Relaxed point defects in ZnP2 (P21/c)

Each is one defect in a periodic cell, named by the atoms that it adds and removes. Nearby atoms may have rearranged, and its site needn't be the most stable one. Unless it was free, the lattice is the bulk crystal's, which may come from another functional.

Ru in place of one P atom (P31RuZn16, charge -3), loosely relaxed in r2SCAN:
48
Lattice="7.1996 0 7.3599 1.611 7.2639 -7.3591 -1.611 7.2639 7.3591" pbc="T T T"
P 1.603 5.481 -4.555
Zn 1.661 9.029 -4.476
P 2.996 7.111 -4.157
Zn 3.828 6.54 -2.014
P 5.809 7.766 -1.605
Zn 0.808 1.635 -0.816
P 0.776 5.465 -0.802
Zn 0.901 9.225 -0.798
P 2.106 3.754 -0.562
P 2.157 11.171 -0.568
P 2.115 7.171 -0.457
P 6.579 7.347 0.421
Zn 3.032 4.307 1.589
P 2.888 6.735 1.573
Zn 3.026 11.52 1.58
Zn 4.863 7.971 2.014
P 5.012 3.088 2.05
P 5.031 10.381 2.11
Zn 0.038 9.023 2.889
P -0.041 5.456 2.983
P 1.393 7.109 3.144
P 1.328 3.752 3.197
P 1.3 11.026 3.227
P 5.789 3.469 4.087
P 5.748 7.365 4.174
P 5.844 10.781 4.154
Zn 7.096 5.452 4.389
P 7.129 9.037 4.447
P 2.116 4.082 5.24
Zn 2.156 6.491 5.348
P 2.062 11.395 5.273
Zn 4.056 2.898 5.68
P 4.216 7.719 5.706
Zn 4.052 10.152 5.697
Ru -0.038 6.124 6.853
P 1.265 7.944 7.117
P 4.989 7.39 7.772
Zn 6.553 12.71 7.783
P 4.92 3.481 7.878
P 4.946 10.786 7.855
P 6.296 1.798 8.109
P 6.319 9.112 8.096
Zn 6.268 5.418 8.173
P 1.281 6.671 9.003
Zn 3.248 7.899 9.412
P 4.122 7.317 11.588
P 5.482 9.008 11.785
Zn 5.648 5.54 12.323

Ru in place of one P atom (P31RuZn16, charge -1), loosely relaxed in r2SCAN:
48
Lattice="7.1996 0 7.3599 1.611 7.2639 -7.3591 -1.611 7.2639 7.3591" pbc="T T T"
Zn 1.682 9.078 -4.496
P 1.647 5.51 -4.447
P 3.033 7.174 -4.215
Zn 3.866 6.579 -2.038
P 5.861 7.732 -1.6
Zn 0.886 1.839 -0.778
P 0.823 5.419 -0.764
Zn 0.866 9.134 -0.753
P 0.839 12.655 -0.766
P 2.222 3.766 -0.519
P 2.243 10.999 -0.522
P 2.141 7.149 -0.441
P 6.638 7.396 0.429
P 2.942 6.768 1.583
Zn 3.069 11.598 1.636
Zn 3.068 4.357 1.662
Zn 4.905 7.975 2.023
P 5.032 3.132 2.09
P 5.035 10.375 2.08
P 0.027 5.498 2.889
Zn 0.091 9.055 2.892
P 1.439 7.163 3.149
P 1.328 3.76 3.189
P 1.348 11.057 3.245
P 5.845 3.496 4.116
P 5.831 10.77 4.104
P 5.748 7.409 4.215
Zn 7.099 5.488 4.46
P 7.159 9.057 4.451
Ru 2.128 4.078 5.234
Zn 2.333 6.54 5.338
P 2.133 11.445 5.283
Zn 4.143 2.84 5.716
Zn 4.106 10.246 5.716
P 4.232 7.851 5.764
P 0.542 7.14 6.912
P 4.987 7.436 7.796
P 4.936 3.53 7.888
P 4.942 10.798 7.904
P 6.33 1.866 8.111
Zn 6.261 5.466 8.135
P 6.324 9.133 8.139
Zn 6.314 12.7 8.139
P 1.319 6.763 8.946
Zn 3.259 7.998 9.388
P 4.147 7.374 11.548
Zn 5.513 5.478 11.816
P 5.545 9.036 11.799

Ru in place of one P atom (P31RuZn16, charge +1), loosely relaxed in r2SCAN:
48
Lattice="7.1996 0 7.3599 1.611 7.2639 -7.3591 -1.611 7.2639 7.3591" pbc="T T T"
P 1.682 5.478 -4.513
Zn 1.717 9.093 -4.509
P 3.052 7.15 -4.285
Zn 3.848 6.571 -2.049
P 5.793 7.811 -1.625
Zn 0.9 1.808 -0.799
Zn 0.944 9.136 -0.766
P 0.859 5.395 -0.738
P 0.805 12.548 -0.689
P 2.249 3.722 -0.519
P 2.286 11.021 -0.48
P 2.157 7.121 -0.371
P 6.57 7.454 0.404
Zn 3.09 4.314 1.65
P 2.962 6.701 1.666
Zn 3.09 11.585 1.668
P 5.032 3.086 2.061
Zn 4.891 7.96 2.079
P 5.014 10.344 2.117
P 0.035 5.364 2.838
Zn 0.102 9.035 2.946
P 1.4 3.754 3.202
P 1.358 7.032 3.191
P 1.373 11.017 3.243
P 5.835 3.532 4.067
P 5.832 10.731 4.12
P 5.874 7.413 4.221
Zn 7.169 5.48 4.445
P 7.233 9.077 4.449
Ru 0.946 5.377 5.039
P 2.129 11.437 5.275
Zn 3.164 5.935 5.54
Zn 4.172 2.99 5.699
Zn 4.088 10.234 5.703
P 4.396 7.823 5.789
P 0.48 7.019 6.869
P 5.103 7.463 7.835
P 4.881 3.53 7.907
P 4.94 10.751 7.883
Zn 6.209 5.434 8.049
P 6.318 1.881 8.087
Zn 6.129 12.73 8.149
P 6.416 9.165 8.158
P 1.374 6.706 8.9
Zn 3.29 7.966 9.358
P 4.106 7.408 11.561
Zn 5.401 5.466 11.812
P 5.511 9.057 11.809

Ru in place of one P atom (P31RuZn16, charge -2, atomic moments summing to 0.4 μB), loosely relaxed in r2SCAN:
48
Lattice="7.1996 0 7.3599 1.611 7.2639 -7.3591 -1.611 7.2639 7.3591" pbc="T T T"
Zn 1.689 9.069 -4.48
P 1.658 5.488 -4.443
P 3.04 7.157 -4.203
Zn 3.89 6.579 -2.027
P 5.9 7.705 -1.594
Zn 0.889 1.831 -0.778
P 0.831 5.423 -0.767
P 0.847 12.657 -0.766
Zn 0.871 9.132 -0.75
P 2.227 3.763 -0.517
P 2.255 10.997 -0.533
P 2.159 7.148 -0.444
P 6.642 7.39 0.47
P 2.953 6.752 1.586
Zn 3.081 11.586 1.628
Zn 3.081 4.334 1.669
Zn 4.905 7.989 2.018
P 5.059 3.123 2.081
P 5.059 10.376 2.075
P 0.045 5.474 2.884
Zn 0.096 9.04 2.889
P 1.449 7.146 3.148
P 1.353 3.747 3.219
P 1.366 11.04 3.246
P 5.858 3.489 4.137
P 5.832 10.766 4.121
P 5.749 7.411 4.19
Zn 7.099 5.493 4.458
P 7.16 9.052 4.457
Ru 2.186 4.018 5.256
Zn 2.344 6.481 5.335
P 2.144 11.434 5.286
Zn 4.226 2.777 5.71
Zn 4.121 10.22 5.705
P 4.238 7.835 5.766
P 0.562 7.138 6.905
P 4.951 3.521 7.845
P 4.979 7.431 7.813
P 4.952 10.788 7.868
P 6.341 1.862 8.116
Zn 6.267 5.46 8.132
P 6.325 9.119 8.142
Zn 6.318 12.693 8.142
P 1.32 6.751 8.95
Zn 3.257 8.005 9.377
P 4.165 7.374 11.51
Zn 5.524 5.477 11.812
P 5.558 9.029 11.797

Ru in place of one P atom (P31RuZn16, atomic moments summing to 0.8 μB), loosely relaxed in r2SCAN:
48
Lattice="7.1996 0 7.3599 1.611 7.2639 -7.3591 -1.611 7.2639 7.3591" pbc="T T T"
P 1.687 5.49 -4.635
Zn 1.69 9.037 -4.444
P 3.061 7.138 -4.209
Zn 3.868 6.563 -2.026
P 5.765 7.886 -1.567
Zn 0.883 1.846 -0.779
Zn 0.897 9.094 -0.76
P 0.804 5.401 -0.733
P 2.223 3.746 -0.515
P 2.15 7.109 -0.447
P 2.272 10.937 -0.375
P 6.722 7.364 0.361
Zn 3.093 4.327 1.646
P 2.958 6.725 1.561
Zn 3.126 11.608 1.732
P 5.115 3.194 2.031
Zn 4.978 7.859 1.997
P 5.01 10.268 2.051
Zn 0.1 9.055 2.919
P 0.061 5.544 3.17
P 1.523 7.18 3.171
P 1.355 3.756 3.293
P 1.374 11.042 3.254
P 5.867 3.514 4.09
P 5.734 10.655 4.081
P 5.765 7.352 4.234
Zn 7.185 5.469 4.399
P 7.141 9.026 4.471
Zn 6.553 12.744 4.615
Zn 2.321 6.575 5.341
P 2.126 11.432 5.299
P 2.121 4.122 5.352
Ru -0.079 5.382 5.688
Zn 4.061 10.151 5.736
Zn 4.174 3.039 5.754
P 4.261 7.742 5.82
P 0.445 7.093 6.981
Zn 6.754 12.727 7.593
P 5.055 10.825 7.824
P 4.969 3.53 7.95
P 5.034 7.404 7.856
P 6.365 1.868 8.142
P 6.366 9.123 8.143
Zn 6.307 5.445 8.32
P 1.371 6.736 8.988
Zn 3.25 8.074 9.333
P 3.965 7.502 11.538
P 5.517 9.017 11.81

Ru in place of one P atom (P31RuZn16, charge +3), loosely relaxed in r2SCAN:
48
Lattice="7.1996 0 7.3599 1.611 7.2639 -7.3591 -1.611 7.2639 7.3591" pbc="T T T"
P 1.649 5.504 -4.481
Zn 1.81 9.049 -4.537
P 3.065 7.135 -4.206
Ru 1.346 11.1 -2.709
Zn 3.902 6.547 -2.029
P 5.792 7.82 -1.559
Zn 0.98 1.711 -0.727
P 0.863 5.395 -0.698
Zn 0.797 8.912 -0.698
P 1.134 12.224 -0.59
P 2.262 3.714 -0.509
P 2.213 7.113 -0.395
P 6.633 7.371 0.422
Zn 3.298 4.44 1.49
P 2.963 6.791 1.651
Zn 3.138 11.704 1.879
P 5.087 3.118 2.116
Zn 4.945 7.969 2.086
P 5.057 10.37 2.062
P 0.126 5.393 2.937
Zn 0.1 9.051 2.981
P 1.563 3.735 3.052
P 1.443 7.141 3.21
P 1.337 11.038 3.26
P 5.798 10.85 4.109
P 5.811 3.559 4.163
P 5.853 7.416 4.289
Zn 7.173 5.479 4.505
P 7.17 9.212 4.473
Zn 6.813 12.891 5.011
P 2.079 4.111 5.125
Zn 2.367 6.489 5.323
P 2.131 11.435 5.283
Zn 3.99 2.914 5.716
P 4.281 7.804 5.792
Zn 4.05 10.19 5.785
P 0.583 6.939 6.92
P 5.032 7.399 7.826
P 4.946 3.518 7.856
P 4.978 10.798 7.915
Zn 6.366 12.696 8.034
P 6.3 1.831 8.126
Zn 6.262 5.424 8.187
P 6.316 9.124 8.209
P 1.369 6.77 8.952
Zn 3.291 8.002 9.391
P 4.108 7.463 11.633
P 5.505 9.114 11.89

Ru in place of one P atom (P31RuZn16, charge +2, atomic moments summing to 0.7 μB), relaxed in r2SCAN:
48
Lattice="7.1996 0 7.3599 1.611 7.2639 -7.3591 -1.611 7.2639 7.3591" pbc="T T T"
Zn 1.777 9.059 -4.469
P 1.647 5.483 -4.438
P 3.053 7.126 -4.2
Ru 1.52 11.084 -2.361
Zn 3.904 6.553 -1.999
P 5.847 7.773 -1.542
Zn 0.939 1.774 -0.745
P 0.845 5.431 -0.673
Zn 0.885 9.077 -0.73
P 0.912 12.441 -0.722
P 2.228 3.743 -0.501
P 2.201 7.138 -0.377
P 6.668 7.372 0.468
Zn 3.264 4.385 1.525
P 2.969 6.738 1.655
P 4.933 10.291 1.932
Zn 3.109 11.703 1.874
P 5.101 3.114 2.109
Zn 4.956 7.895 2.104
Zn 0.119 9.006 2.945
P 0.141 5.337 3.048
P 1.596 3.704 3.14
P 1.462 7.098 3.221
P 1.337 11.02 3.286
P 5.56 10.814 3.987
P 5.859 3.54 4.145
P 5.889 7.5 4.335
P 7.146 9.374 4.372
Zn 7.14 5.52 4.527
P 2.236 4.106 5.179
P 2.114 11.429 5.317
Zn 2.397 6.491 5.354
Zn 4.113 2.875 5.707
P 4.293 7.801 5.83
Zn 4.023 10.167 5.774
P 0.573 7.032 6.876
P 4.946 3.508 7.873
P 5.039 7.401 7.865
P 4.979 10.77 7.901
P 6.34 1.854 8.145
Zn 6.315 12.673 8.121
Zn 6.271 5.417 8.248
P 6.359 9.113 8.176
P 1.328 6.759 8.926
Zn 3.271 7.998 9.398
P 4.12 7.462 11.6
Zn 5.189 5.471 11.832
P 5.551 9.084 11.844
